Tetragonal CaInSe2 from first principles

This crystal was modelled from CaYSe2 (P4/mmm; itself a constructed crystal) by replacing Y by In.

We optimised the atoms and lattice with plane-wave r2SCAN in VASP, keeping the symmetry. For comparison we relaxed it with PBEsol (VASP) and the machine-learned potential PET-OMAD-S.

Computing times, on virtual CPUs of a shared AMD EPYC server
Method | k-points | One run
r2SCAN (VASP) | 10×10×7 | 3.5 min on 1 CPU
PBEsol (VASP) | 10×10×7 | 70 s on 1 CPU
HSE06 (VASP) | 8×8×6 | 6.2 min on 16 CPUs
PET-OMAD-S | n/a | under 1 s on 1 CPU
One run is the wall time to compute the 4-atom cell from scratch, at fixed geometry with those k-points, plus any analysis of its bands, orbitals and charges, which differs between methods. HSE06 (VASP) takes its exact exchange from every second k-point along each axis.

The thermal expansion is from quasi-harmonic theory to first order, for the perfect crystal. Against 85 measured crystals, PBEsol's mean coefficient was typically 8% off in insulators and 12% in metals, mostly too low, and one time in ten a quarter off or more. The phonons were computed in supercells, with k-meshes of their own and a smearing of 0.3 eV. Against 17 measured crystals, PBEsol was typically 15% off along one axis, and one time in ten a third off or more. The c axis is each cell's own axis of highest symmetry.

data_CaInSe2
_symmetry_space_group_name_H-M 'P4/mmm'
_symmetry_Int_Tables_number 123
_cell_length_a 4.156
_cell_length_b 4.156
_cell_length_c 5.996
_cell_angle_alpha 90
_cell_angle_beta 90
_cell_angle_gamma 90
loop_
_atom_site_label
_atom_site_fract_x
_atom_site_fract_y
_atom_site_fract_z
Ca1 0 0 0
Se1 0 0 0.5
Se2 0.5 0.5 0
In1 0.5 0.5 0.5

Method | Formation energy (eV/atom) | Volume per atom (Å³) | Mean linear thermal expansion coefficient at 300 K (10⁻⁶/K) | Thermal expansion coefficient across the c axis at 300 K (10⁻⁶/K)
r2SCAN | −1.417 | 25.89 | n/a | n/a
PBEsol | −1.225 | 25.11 | 20.6 | 20.7
PET-OMAD-S | −1.235 | 25.04 | n/a | n/a

It has no band gap in r2SCAN, and the states at the Fermi level are mainly In s and Se p. It has none in HSE06 either.

At 0 K, r2SCAN finds no imaginary vibration at the zone centre.